Relaxed crystal structures

Ti2O3 (Pnma), relaxed in r2SCAN+U:
{"group": "Pnma", "cell": {"a": 7.846, "b": 2.881, "c": 8.173}, "sites": [["Ti", "4c", 0.0249, 0.25, 0.1842], ["Ti", "4c", 0.1926, 0.25, 0.5172], ["O", "4c", 0.1213, 0.25, 0.9472], ["O", "4c", 0.29, 0.25, 0.1893], ["O", "4c", 0.4436, 0.25, 0.8749]]}

TiO2 (I4/mmm), relaxed in r2SCAN+U:
{"group": "I4/mmm", "cell": {"a": 10.556, "c": 3.785}, "sites": [["Ti", "8h", 0.1685, 0.1685, 0], ["O", "8h", 0.3006, 0.3006, 0], ["O", "8i", 0.1993, 0, 0]]}

TiO2 (I4/mmm), relaxed in r2SCAN+U:
{"group": "I4/mmm", "cell": {"a": 8.702, "c": 3.776}, "sites": [["Ti", "8i", 0.2914, 0, 0], ["O", "8h", 0.1603, 0.1603, 0], ["O", "8j", 0.1508, 0.5, 0]]}

TiO2 (Pbcn), relaxed in r2SCAN+U:
{"group": "Pbcn", "cell": {"a": 4.549, "b": 5.51, "c": 4.911}, "sites": [["Ti", "4c", 0, 0.1733, 0.25], ["O", "8d", 0.2716, 0.3823, 0.419]]}

TiO2 (Imma), relaxed in r2SCAN+U:
{"group": "Imma", "cell": {"a": 3.79, "b": 6.017, "c": 8.858}, "sites": [["Ti", "4e", 0, 0.25, 0.1131], ["O", "4e", 0, 0.25, 0.3349], ["O", "4a", 0, 0, 0]]}

TiO2 (Cmcm), relaxed in r2SCAN+U:
{"group": "Cmcm", "cell": {"a": 3.79, "b": 10.705, "c": 9.958}, "sites": [["Ti", "8f", 0, 0.1563, 0.0685], ["O", "8f", 0, 0.3078, 0.957], ["O", "4a", 0, 0, 0], ["O", "4c", 0, 0.1572, 0.25]]}
